Relaxed crystal structures

Ti2MoGe2 (P4/mbm), relaxed in PBEsol:
{"group": "P4/mbm", "cell": {"a": 6.611, "c": 3.486}, "sites": [["Ti", "4g", 0.1704, 0.6704, 0], ["Mo", "2b", 0, 0, 0.5], ["Ge", "4h", 0.3669, 0.8669, 0.5]]}
